Relaxed structures from a DFT study of these cases:
- interstitial F in TiSi (Pnma)
- off-center F on Ti's site in TiSi (Pnma)
- off-center F on Si's site in TiSi (Pnma)

They can include metastable forms and reference structures, such as a clean host or a free molecule. Learned potentials proposed many of the starting structures, and made any amorphous part.

A periodic cell (FSi96Ti96), relaxed in r2SCAN:
193
Lattice="0 -10.8938 9.9812 0 10.8938 9.9812 -13.0156 0 -9.9812" pbc="T T T"
Si -12.724 -2.719 -6.766
Ti -10.901 -0.895 -6.849
Si -12.734 0.908 -6.763
Si -9.479 0.908 -5.678
Ti -11.874 -2.724 -4.35
Ti -11.874 4.539 -4.35
Si -10.053 -0.912 -4.257
Ti -11.874 0.908 -4.345
Si -10.053 2.728 -4.257
Si -6.79 -0.909 -3.204
Ti -8.616 -2.726 -3.131
Ti -8.616 0.908 -3.13
Ti -10.913 -4.533 -1.856
Ti -4.4 -0.91 -1.852
Ti -10.913 6.349 -1.856
Si -12.748 -6.343 -1.776
Si -12.73 -2.723 -1.774
Si -6.223 -2.728 -1.765
Ti -10.908 -0.909 -1.85
Si -12.728 0.908 -1.772
Si -6.221 0.908 -1.766
Ti -10.908 2.725 -1.85
Si -12.73 4.539 -1.774
Si -12.748 8.159 -1.776
Si -9.494 -6.345 -0.726
Si -9.475 -2.726 -0.719
Si -9.476 0.908 -0.721
Si -2.97 0.908 -0.721
Si -9.475 4.542 -0.719
Ti -7.653 -4.55 -0.638
Ti -7.655 -0.911 -0.639
Ti -7.655 2.727 -0.639
Ti -11.908 -9.986 0.633
Ti -11.875 -6.356 0.634
Ti -11.87 -2.725 0.64
Ti -5.36 -2.727 0.641
Ti -11.87 0.908 0.641
Ti -5.361 0.908 0.639
Ti -11.87 4.541 0.64
Ti -5.36 4.543 0.641
Ti -11.875 8.172 0.634
Si -10.06 -8.182 0.705
Si -10.05 -4.539 0.726
Si -10.047 -0.909 0.722
Si -3.539 -0.909 0.722
Si -10.047 2.725 0.722
Si -3.539 2.725 0.722
Si -10.05 6.355 0.726
Si -6.792 -4.541 1.777
Si -6.794 -0.91 1.764
Si -0.292 -0.91 1.775
Si -6.794 2.726 1.764
Si -6.792 6.356 1.777
Ti -8.62 -6.361 1.855
Ti -8.617 -2.724 1.857
Ti -2.109 -2.725 1.855
Ti -8.617 0.908 1.851
Ti -2.111 0.908 1.853
Ti -8.617 4.54 1.857
Ti -8.62 8.176 1.855
Ti -10.901 -8.183 3.132
Ti -10.907 -4.543 3.136
Ti -4.388 -4.527 3.135
Ti -10.907 -0.91 3.133
Ti -4.399 -0.907 3.131
Ti -10.907 2.726 3.133
Ti -4.399 2.723 3.131
Ti -4.388 6.343 3.135
Ti -10.907 6.359 3.136
Si -12.724 -6.36 3.215
Si -12.728 -2.727 3.217
Si -6.222 -2.723 3.212
Si -12.728 0.908 3.217
Si -6.228 0.908 3.198
Si -12.728 4.542 3.217
Si -6.222 4.538 3.212
Si -6.201 -6.321 3.261
Si -6.201 8.137 3.261
Si -9.477 -6.357 4.269
Si -2.962 -6.348 4.274
Ti -1.141 -4.534 4.348
Si -9.481 -2.725 4.268
Si -2.962 -2.718 4.268
Ti -7.661 -0.909 4.331
Si -9.48 0.908 4.26
Si -2.962 0.908 4.264
Ti -7.661 2.725 4.331
Si -9.481 4.541 4.268
Si -2.962 4.534 4.268
Si -9.477 8.173 4.269
Ti -7.651 -8.165 4.381
Ti -7.658 -4.533 4.353
Ti -1.143 -0.908 4.353
Ti -1.143 2.724 4.353
Ti -7.658 6.348 4.353
Ti -7.651 9.981 4.381
Ti -5.356 -9.986 5.644
Ti -11.876 -2.726 5.63
Ti -5.357 -2.733 5.619
Ti -11.879 0.908 5.629
Ti -5.361 0.908 5.587
Ti -11.876 4.541 5.63
Ti -5.357 4.549 5.619
Si -3.534 -8.167 5.719
Ti -5.351 -6.351 5.653
Si -10.051 -4.541 5.713
Si -3.532 -4.534 5.713
Si -10.05 -0.906 5.707
Si -3.54 -0.906 5.711
Si -10.05 2.722 5.707
Si -3.54 2.721 5.711
Si -3.532 6.35 5.713
Si -10.051 6.357 5.713
Ti -5.351 8.167 5.653
Si -6.791 -0.932 6.722
Si -6.791 2.747 6.722
Si -6.79 -8.169 6.778
Ti -2.111 -6.347 6.847
Si -6.794 -4.54 6.764
Si -0.29 -4.533 6.761
Ti -8.622 -2.722 6.847
Ti -2.107 -2.719 6.845
Si -0.285 -0.907 6.766
Ti -8.598 0.908 6.844
Ti -2.105 0.908 6.844
Si -0.285 2.723 6.766
Ti -8.622 4.538 6.847
Ti -2.107 4.534 6.845
Si -0.29 6.349 6.761
Si -6.794 6.356 6.764
Ti -2.111 8.162 6.847
Ti -8.616 -6.352 6.85
Si -6.169 0.908 8.039
Ti -4.4 -8.168 8.13
Ti -4.396 -4.538 8.126
Ti -10.947 -0.945 8.101
Ti -4.393 -0.91 8.13
Ti -4.393 2.725 8.13
Ti -10.947 2.761 8.101
Ti -4.396 6.353 8.126
Si -6.223 -6.351 8.216
Si -6.214 -2.729 8.199
Si -12.746 0.908 8.196
Si -6.214 4.545 8.199
Si -9.64 0.908 9.161
Ti -1.146 -8.169 9.34
Si -2.968 -6.353 9.261
Ti -7.653 -4.529 9.344
Ti -1.148 -4.534 9.343
Si -9.494 -2.733 9.255
Si -2.963 -2.724 9.259
Ti -7.665 -0.968 9.311
Ti -1.138 -0.912 9.343
Si -2.945 0.908 9.267
Ti -1.138 2.728 9.343
Ti -7.665 2.783 9.311
Si -2.963 4.54 9.259
Ti -1.148 6.35 9.343
Si -2.968 8.169 9.261
Ti -1.146 9.985 9.34
F -7.349 0.908 10.25
Ti -5.357 -2.719 10.619
Ti -5.288 0.908 10.633
Ti -5.357 4.535 10.619
Si -3.537 -4.538 10.702
Si -10.06 -0.896 10.686
Si -3.518 -0.913 10.71
Si -3.518 2.729 10.71
Si -3.537 6.354 10.702
Si -0.292 -8.168 11.756
Ti -2.109 -6.353 11.836
Si -0.283 -4.542 11.755
Ti -2.104 -2.729 11.839
Si -0.282 -0.911 11.756
Ti -2.095 0.908 11.848
Si -0.282 2.726 11.756
Ti -2.104 4.545 11.839
Si -0.283 6.357 11.755
Si -6.743 -0.984 11.871
Ti -8.669 0.908 11.893
Si -6.743 2.799 11.871
Ti -4.376 -0.912 13.131
Ti -4.376 2.728 13.131
Si -6.213 0.908 13.209
Ti -1.141 -4.544 14.329
Si -2.962 -2.73 14.255
Ti -1.145 -0.912 14.328
Si -2.959 0.908 14.262
Ti -1.145 2.727 14.328
Si -3.534 -0.911 15.7
Si -0.3 -0.913 16.739
Si -0.3 2.728 16.739
Ti -2.114 0.908 16.831

A periodic cell (FSi96Ti95), relaxed in r2SCAN:
192
Lattice="0 -10.8938 9.9812 0 10.8938 9.9812 -13.0156 0 -9.9812" pbc="T T T"
Ti -10.915 -0.925 -6.851
Si -12.745 -2.732 -6.78
Si -12.732 0.908 -6.773
Si -9.352 0.908 -5.575
Ti -11.859 -2.706 -4.37
Ti -11.831 0.908 -4.363
Ti -11.859 4.522 -4.37
Si -10.02 -0.902 -4.259
Si -10.02 2.718 -4.259
Si -6.779 -0.903 -3.179
Ti -8.61 -2.72 -3.134
Ti -8.612 0.908 -3.046
Ti -10.912 -4.526 -1.864
Ti -10.912 6.341 -1.864
Si -12.732 -6.347 -1.787
Si -12.732 -2.714 -1.783
Si -6.217 -2.731 -1.76
Ti -10.903 -0.904 -1.844
Ti -4.389 -0.915 -1.847
Si -12.724 0.908 -1.775
Ti -10.903 2.72 -1.844
Si -12.732 4.53 -1.783
Si -12.732 8.163 -1.787
Si -6.201 0.908 -1.742
Si -9.502 -6.349 -0.73
Si -9.473 -2.721 -0.721
Si -9.48 0.908 -0.684
Si -2.965 0.908 -0.721
Si -9.473 4.537 -0.721
Ti -7.658 -4.547 -0.636
Ti -7.649 -0.909 -0.624
Ti -7.649 2.725 -0.624
Ti -11.936 -9.986 0.585
Ti -11.883 -6.342 0.623
Ti -11.876 -2.718 0.632
Ti -5.355 -2.722 0.647
Ti -11.871 0.908 0.643
Ti -11.876 4.534 0.632
Ti -5.355 4.537 0.647
Ti -11.883 8.158 0.623
Si -10.016 -8.169 0.703
Si -10.058 -4.532 0.715
Si -10.048 -0.913 0.734
Si -3.531 -0.91 0.723
Ti -5.352 0.908 0.657
Si -10.048 2.728 0.734
Si -3.531 2.726 0.723
Si -10.058 6.348 0.715
Ti -8.615 -6.327 1.841
Si -6.783 -4.535 1.771
Si -6.789 -0.907 1.782
Si -0.294 -0.913 1.766
Si -6.789 2.723 1.782
Si -6.783 6.35 1.771
Ti -8.615 8.143 1.841
Ti -8.612 -2.727 1.855
Ti -2.111 -2.731 1.856
Ti -8.614 0.908 1.864
Ti -2.11 0.908 1.855
Ti -8.612 4.543 1.855
F -9.623 -9.986 2.672
Ti -10.915 -8.153 3.13
Ti -10.91 -4.547 3.131
Ti -4.396 -4.537 3.136
Ti -10.911 -0.91 3.137
Ti -4.395 -0.909 3.136
Ti -10.911 2.726 3.137
Ti -4.395 2.724 3.136
Ti -10.91 6.363 3.131
Ti -4.396 6.353 3.136
Si -6.216 -6.363 3.187
Si -12.745 -6.346 3.202
Si -12.732 -2.725 3.21
Si -6.22 -2.724 3.222
Si -12.735 0.908 3.215
Si -6.219 0.908 3.228
Si -12.732 4.54 3.21
Si -6.22 4.54 3.222
Si -6.216 8.178 3.187
Si -9.462 -6.361 4.253
Si -2.975 -6.358 4.266
Ti -7.649 -4.546 4.348
Ti -1.153 -4.543 4.344
Si -9.476 -2.728 4.266
Si -2.969 -2.724 4.271
Ti -1.142 -0.91 4.346
Si -9.479 0.908 4.268
Si -2.966 0.908 4.27
Ti -1.142 2.725 4.346
Si -9.476 4.543 4.266
Si -2.969 4.539 4.271
Ti -7.649 6.361 4.348
Si -9.462 8.177 4.253
Ti -7.596 -8.122 4.425
Ti -7.655 -0.909 4.353
Ti -7.655 2.725 4.353
Ti -7.596 9.937 4.425
Ti -5.357 -9.986 5.646
Ti -5.372 -6.362 5.626
Ti -11.871 -2.731 5.621
Ti -5.361 -2.724 5.633
Ti -11.875 0.908 5.62
Ti -5.36 0.908 5.637
Ti -11.871 4.547 5.621
Ti -5.361 4.54 5.633
Ti -5.372 8.177 5.626
Si -3.538 -8.17 5.715
Si -10.044 -4.549 5.704
Si -3.544 -4.54 5.711
Si -10.051 -0.911 5.706
Si -3.54 -0.907 5.712
Si -10.051 2.726 5.706
Si -3.54 2.723 5.712
Si -10.044 6.364 5.704
Si -3.544 6.355 5.711
Si -6.779 -8.175 6.803
Ti -8.61 -6.358 6.847
Ti -2.111 -6.348 6.842
Si -6.792 -4.538 6.766
Si -0.284 -4.529 6.752
Ti -8.62 -2.724 6.845
Ti -2.109 -2.719 6.843
Si -6.797 -0.905 6.765
Si -0.278 -0.9 6.756
Ti -8.63 0.908 6.844
Ti -2.108 0.908 6.847
Si -6.797 2.72 6.765
Si -0.278 2.715 6.756
Ti -8.62 4.54 6.845
Ti -2.109 4.534 6.843
Si -0.284 6.345 6.752
Si -6.792 6.354 6.766
Ti -2.111 8.164 6.842
Ti -4.389 -8.164 8.134
Ti -4.399 -4.532 8.128
Ti -10.92 -0.906 8.106
Ti -4.405 -0.903 8.126
Ti -10.92 2.721 8.106
Ti -4.405 2.719 8.126
Ti -4.399 6.348 8.128
Si -6.217 -6.347 8.221
Si -6.226 -2.721 8.211
Si -12.736 0.908 8.177
Si -6.234 0.908 8.225
Si -6.226 4.537 8.211
Ti -1.142 -8.171 9.33
Si -2.964 -6.348 9.261
Ti -7.658 -4.531 9.345
Ti -1.148 -4.532 9.332
Si -9.502 -2.729 9.251
Si -2.972 -2.716 9.259
Ti -7.667 -0.925 9.325
Ti -1.149 -0.903 9.337
Si -9.48 0.908 9.283
Si -2.975 0.908 9.262
Ti -7.667 2.741 9.325
Ti -1.149 2.718 9.337
Si -2.972 4.532 9.259
Ti -1.148 6.347 9.332
Si -2.964 8.164 9.261
Ti -1.142 9.987 9.33
Ti -5.37 -2.709 10.629
Ti -5.37 0.908 10.638
Ti -5.37 4.524 10.629
Si -3.544 -4.53 10.701
Si -10.016 -0.909 10.684
Si -3.552 -0.903 10.707
Si -3.552 2.719 10.707
Si -3.544 6.346 10.701
Si -0.294 -8.165 11.747
Si -0.292 -4.531 11.743
Si -0.292 6.347 11.743
Ti -2.111 -6.347 11.837
Ti -2.113 -2.717 11.836
Si -6.908 -0.859 11.785
Si -0.29 -0.906 11.751
Ti -2.118 0.908 11.838
Si -6.908 2.675 11.785
Si -0.29 2.721 11.751
Ti -2.113 4.533 11.836
Ti -4.398 -0.896 13.119
Ti -4.398 2.712 13.119
Si -6.27 0.908 13.224
Si -2.975 -2.72 14.247
Ti -1.153 -4.535 14.325
Ti -1.148 -0.911 14.326
Si -2.966 0.908 14.252
Ti -1.148 2.727 14.326
Si -3.538 -0.908 15.697
Si -0.29 -0.915 16.732
Si -0.29 2.73 16.732
Ti -2.109 0.908 16.826

A periodic cell (FSi96Ti95), relaxed in r2SCAN:
192
Lattice="0 -10.8938 9.9812 0 10.8938 9.9812 -13.0156 0 -9.9812" pbc="T T T"
Si -12.748 -2.74 -6.768
Ti -10.946 -0.962 -6.805
Si -12.761 0.888 -6.749
Si -9.453 0.893 -5.627
Ti -11.874 -2.72 -4.358
Ti -11.865 0.906 -4.333
Ti -11.867 4.535 -4.347
Si -10.051 -0.915 -4.23
Si -10.044 2.723 -4.235
Si -6.792 -0.9 -3.211
Ti -8.609 -2.722 -3.134
Ti -8.627 0.905 -3.092
Ti -10.917 -4.508 -1.868
Ti -4.393 -0.904 -1.856
Ti -10.914 6.34 -1.861
Si -12.717 -6.353 -1.762
Si -12.744 -2.717 -1.774
Si -6.211 -2.714 -1.775
Ti -10.922 -0.902 -1.832
Si -12.742 0.908 -1.763
Si -6.215 0.909 -1.764
Ti -10.919 2.72 -1.834
Si -12.74 4.535 -1.774
Si -12.732 8.16 -1.779
Si -9.466 -6.29 -0.783
Si -9.474 -2.71 -0.723
Si -9.48 0.909 -0.701
Si -2.961 0.907 -0.72
Si -9.476 4.535 -0.722
Ti -7.638 -4.517 -0.641
Ti -7.65 -0.903 -0.635
Ti -7.652 2.724 -0.633
Ti -11.879 -10.005 0.645
Ti -11.816 -6.399 0.645
Ti -11.874 -2.717 0.634
Ti -5.355 -2.715 0.638
Ti -11.873 0.909 0.647
Ti -5.356 0.909 0.643
Ti -11.877 4.533 0.638
Ti -5.357 4.536 0.64
Ti -11.878 8.154 0.627
Si -9.874 -8.1 0.651
Si -10.054 -4.521 0.712
Si -10.047 -0.906 0.733
Si -3.533 -0.907 0.721
Si -10.048 2.726 0.733
Si -3.533 2.722 0.723
Si -10.055 6.343 0.719
F -10.026 -9.436 1.831
Ti -8.599 -6.279 1.835
Si -6.769 -4.524 1.769
Si -6.787 -0.905 1.775
Si -0.289 -0.921 1.773
Si -6.788 2.724 1.774
Si -6.783 6.353 1.771
Ti -8.608 -2.722 1.852
Ti -2.116 -2.73 1.856
Ti -8.611 0.909 1.858
Ti -2.105 0.907 1.855
Ti -8.611 4.54 1.853
Ti -8.617 8.148 1.856
Ti -10.907 -4.541 3.135
Ti -4.397 -4.544 3.138
Ti -10.911 -0.911 3.137
Ti -4.395 -0.909 3.136
Ti -10.912 2.726 3.138
Ti -4.395 2.725 3.135
Ti -10.913 6.356 3.134
Ti -4.399 6.359 3.136
Ti -10.955 -8.139 3.211
Si -6.227 -6.371 3.185
Si -12.745 -6.342 3.217
Si -12.732 -2.726 3.21
Si -6.216 -2.721 3.219
Si -12.734 0.907 3.22
Si -6.218 0.909 3.219
Si -12.734 4.538 3.216
Si -6.219 4.541 3.215
Si -6.225 8.19 3.189
Si -9.467 -6.357 4.259
Si -2.971 -6.363 4.268
Ti -7.646 -4.545 4.346
Si -9.473 -2.726 4.264
Si -2.973 -2.732 4.271
Ti -7.653 -0.907 4.347
Si -9.48 0.91 4.26
Si -2.967 0.907 4.27
Ti -7.654 2.726 4.345
Si -9.477 4.541 4.263
Si -2.968 4.544 4.267
Ti -7.65 6.363 4.346
Si -9.472 8.168 4.266
Ti -7.648 -8.156 4.388
Ti -1.15 -4.547 4.352
Ti -1.154 -0.922 4.353
Ti -1.145 2.728 4.353
Ti -7.655 9.972 4.375
Ti -5.363 -9.983 5.626
Ti -5.371 -6.364 5.62
Ti -11.87 -2.729 5.624
Ti -5.358 -2.73 5.629
Ti -11.87 0.905 5.627
Ti -5.357 0.907 5.628
Ti -11.869 4.544 5.631
Ti -5.356 4.546 5.624
Ti -5.365 8.183 5.617
Si -3.539 -8.173 5.715
Si -10.043 -4.544 5.709
Si -3.543 -4.549 5.714
Si -10.048 -0.912 5.703
Si -3.54 -0.911 5.711
Si -10.046 2.726 5.717
Si -3.538 2.726 5.71
Si -10.046 6.361 5.708
Si -3.541 6.362 5.708
Si -6.792 -8.176 6.778
Ti -8.613 -6.355 6.846
Ti -2.105 -6.36 6.849
Si -6.79 -4.542 6.762
Si -0.289 -4.54 6.765
Ti -8.614 -2.725 6.842
Ti -2.114 -2.728 6.846
Si -6.786 -0.912 6.758
Si -0.294 -0.906 6.766
Ti -8.604 0.903 6.804
Ti -2.113 0.908 6.848
Si -6.785 2.726 6.752
Si -0.29 2.721 6.767
Ti -2.113 4.541 6.845
Ti -8.597 4.551 6.813
Si -6.781 6.365 6.757
Si -0.29 6.352 6.759
Ti -2.11 8.172 6.843
Ti -4.394 -8.17 8.129
Ti -4.398 -4.543 8.129
Ti -10.913 -0.919 8.108
Ti -4.402 -0.907 8.125
Ti -4.403 2.723 8.124
Ti -4.395 6.36 8.124
Si -6.22 -6.355 8.211
Si -6.216 -2.73 8.205
Si -12.724 0.902 8.208
Si -6.227 0.907 8.21
Ti -10.892 2.713 8.154
Si -6.214 4.55 8.199
Si -9.423 0.887 9.18
Ti -1.138 -8.178 9.346
Si -2.963 -6.357 9.263
Ti -7.655 -4.537 9.342
Ti -1.152 -4.538 9.336
Si -9.494 -2.74 9.251
Si -2.976 -2.722 9.262
Ti -7.648 -0.937 9.314
Ti -1.157 -0.906 9.344
Si -2.978 0.909 9.263
Ti -1.155 2.723 9.344
Ti -7.651 2.756 9.302
Si -2.977 4.537 9.261
Ti -1.151 6.349 9.337
Si -2.966 8.17 9.26
Ti -1.14 9.979 9.339
Ti -5.369 -2.713 10.628
Ti -5.372 0.911 10.625
Ti -5.373 4.528 10.626
Si -3.543 -4.537 10.704
Si -9.982 -0.934 10.683
Si -3.553 -0.905 10.707
Si -3.555 2.721 10.707
Si -3.546 6.349 10.702
Si -0.273 -4.544 11.739
Si -0.295 6.347 11.748
Si -0.274 -8.178 11.763
Ti -2.101 -6.356 11.835
Ti -2.108 -2.723 11.833
Si -6.904 -0.856 11.77
Si -0.29 -0.906 11.756
Ti -2.12 0.908 11.837
Si -6.926 2.683 11.764
Si -0.292 2.721 11.758
Ti -2.115 4.533 11.837
Ti -4.401 -0.893 13.117
Ti -4.4 2.714 13.117
Si -6.271 0.915 13.199
Si -2.97 -2.716 14.243
Ti -1.149 -4.533 14.327
Ti -1.144 -0.91 14.332
Si -2.962 0.91 14.251
Ti -1.142 2.725 14.339
Si -3.537 -0.902 15.692
Si -0.284 -0.912 16.742
Ti -2.101 0.911 16.831
Si -0.274 2.726 16.752

A periodic cell (FSi96Ti95), relaxed in r2SCAN:
192
Lattice="0 -10.8938 9.9812 0 10.8938 9.9812 -13.0156 0 -9.9812" pbc="T T T"
Si -12.764 -2.751 -6.764
Ti -10.974 -0.998 -6.784
Si -12.717 0.902 -6.785
Si -9.501 0.739 -5.626
Ti -11.89 -2.752 -4.355
Ti -11.846 0.889 -4.361
Ti -11.867 4.532 -4.375
Si -10.036 2.709 -4.295
Si -10.074 -0.98 -4.172
Si -6.786 -0.915 -3.194
Ti -8.602 -2.755 -3.116
Ti -8.626 0.892 -3.139
Ti -10.92 -4.53 -1.856
Ti -4.396 -0.91 -1.851
Ti -10.896 2.715 -1.871
Ti -10.902 6.355 -1.857
Si -12.735 -6.354 -1.778
Si -12.748 -2.73 -1.773
Si -6.214 -2.734 -1.763
Ti -10.931 -0.924 -1.805
Si -12.727 0.906 -1.775
Si -6.22 0.906 -1.765
Si -12.721 4.534 -1.785
Si -12.723 8.17 -1.773
Si -9.502 -6.341 -0.732
Si -9.474 -2.725 -0.713
Si -9.475 0.902 -0.72
Si -2.968 0.909 -0.722
Si -9.475 4.539 -0.728
Ti -7.655 -4.546 -0.631
Ti -7.649 -0.914 -0.631
Ti -7.653 2.725 -0.639
Ti -11.9 -9.98 0.624
Ti -11.888 -6.338 0.632
Ti -11.877 -2.714 0.637
Ti -5.351 -2.715 0.644
Ti -11.868 0.907 0.64
Ti -5.361 0.908 0.643
Ti -11.871 4.534 0.633
Ti -5.364 4.539 0.64
Ti -11.868 8.176 0.641
Si -10.027 -8.158 0.698
Si -10.064 -4.526 0.72
Si -10.043 -0.907 0.736
Si -3.534 -0.905 0.721
Si -10.045 2.723 0.717
Si -3.541 2.724 0.721
Si -10.055 6.353 0.721
Ti -8.592 -6.288 1.825
Si -6.766 -4.521 1.772
Si -6.79 -0.905 1.779
Si -0.292 -0.918 1.774
Si -6.792 2.724 1.775
Si -6.788 6.354 1.774
Ti -8.611 -2.724 1.861
Ti -2.116 -2.727 1.855
Ti -8.614 0.911 1.857
Ti -2.109 0.906 1.855
Ti -8.615 4.54 1.852
Ti -8.622 8.146 1.869
F -9.113 -9.213 2.949
Ti -10.971 -8.11 3.111
Ti -10.916 -4.531 3.132
Ti -4.39 -4.534 3.136
Ti -10.909 -0.91 3.141
Ti -4.395 -0.906 3.136
Ti -10.906 2.724 3.132
Ti -4.397 2.726 3.136
Ti -10.915 6.348 3.138
Ti -4.399 6.354 3.139
Si -6.211 -6.355 3.193
Si -12.767 -6.324 3.208
Si -12.734 -2.718 3.216
Si -6.215 -2.718 3.223
Si -12.731 0.909 3.218
Si -6.219 0.909 3.222
Si -12.734 4.535 3.211
Si -6.22 4.539 3.218
Si -6.221 8.183 3.19
Si -9.468 -6.346 4.241
Si -2.972 -6.359 4.268
Ti -1.156 -4.552 4.35
Ti -7.644 -4.538 4.345
Si -9.473 -2.722 4.276
Si -2.968 -2.723 4.272
Si -9.476 0.907 4.27
Si -2.965 0.909 4.269
Ti -1.136 2.721 4.342
Si -9.473 4.536 4.267
Si -2.965 4.541 4.269
Si -9.475 8.147 4.281
Ti -7.623 -8.149 4.351
Ti -7.652 -0.906 4.356
Ti -1.146 -0.907 4.35
Ti -7.651 2.723 4.353
Ti -7.646 6.355 4.355
Ti -7.638 9.93 4.406
Ti -5.357 -9.99 5.635
Ti -5.366 -6.358 5.623
Ti -11.868 -2.722 5.629
Ti -5.362 -2.721 5.635
Ti -11.873 0.91 5.628
Ti -5.359 0.909 5.635
Ti -11.876 4.536 5.624
Ti -5.357 4.536 5.63
Ti -5.368 8.17 5.626
Si -3.54 -8.174 5.713
Si -10.043 -4.543 5.709
Si -3.546 -4.542 5.713
Si -10.05 -0.906 5.721
Si -3.538 -0.907 5.712
Si -10.049 2.724 5.709
Si -3.532 2.724 5.711
Si -10.048 6.341 5.719
Si -3.54 6.355 5.713
Si -6.795 -8.175 6.768
Ti -8.612 -6.359 6.835
Ti -2.117 -6.359 6.847
Si -6.797 -4.534 6.765
Si -0.301 -4.548 6.764
Ti -2.115 -2.725 6.846
Si -6.797 -0.902 6.769
Si -0.286 -0.914 6.765
Ti -2.102 0.905 6.842
Si -6.792 2.721 6.766
Si -0.277 2.717 6.754
Ti -8.613 4.533 6.848
Ti -2.102 4.539 6.841
Si -6.781 6.344 6.768
Si -0.277 6.352 6.758
Ti -2.104 8.169 6.846
Ti -8.625 -2.718 6.865
Ti -8.626 0.912 6.85
Ti -4.402 -8.17 8.126
Ti -4.405 -4.534 8.129
Ti -10.91 -0.894 8.139
Ti -4.403 -0.901 8.126
Ti -10.915 2.721 8.113
Ti -4.396 2.721 8.125
Ti -4.392 6.35 8.128
Si -6.227 -6.349 8.209
Si -6.226 -2.719 8.214
Si -12.731 0.912 8.202
Si -6.231 0.914 8.226
Si -6.217 4.536 8.215
Ti -1.149 -8.168 9.338
Si -2.977 -6.352 9.261
Ti -7.664 -4.525 9.343
Ti -1.159 -4.54 9.337
Si -9.504 -2.697 9.295
Si -2.976 -2.718 9.261
Ti -7.657 -0.917 9.333
Ti -1.15 -0.906 9.341
Si -9.462 0.914 9.292
Si -2.966 0.908 9.259
Ti -1.14 2.722 9.334
Ti -7.663 2.752 9.339
Si -2.961 4.537 9.257
Ti -1.142 6.351 9.33
Si -2.962 8.171 9.26
Ti -1.142 9.989 9.34
Ti -5.371 -2.707 10.632
Ti -5.353 0.903 10.626
Ti -5.343 4.549 10.626
Si -3.552 -4.529 10.702
Si -3.546 -0.905 10.705
Si -3.538 2.722 10.701
Si -3.53 6.355 10.701
Si -9.973 -0.834 10.802
Si -0.3 -4.524 11.746
Si -0.29 6.348 11.742
Si -0.301 -8.159 11.753
Ti -2.124 -6.344 11.832
Ti -2.115 -2.716 11.837
Si -6.91 -0.851 11.784
Si -0.289 -0.903 11.756
Ti -2.116 0.908 11.838
Si -6.81 2.718 11.753
Si -0.286 2.72 11.75
Ti -2.109 4.534 11.836
Ti -4.387 -0.907 13.119
Ti -4.38 2.718 13.116
Si -6.227 0.895 13.207
Ti -1.153 -4.525 14.333
Si -2.971 -2.72 14.251
Ti -1.143 -0.908 14.335
Si -2.961 0.905 14.253
Ti -1.145 2.725 14.33
Si -3.538 -0.91 15.697
Si -0.281 -0.909 16.747
Si -0.29 2.724 16.742
Ti -2.107 0.905 16.83
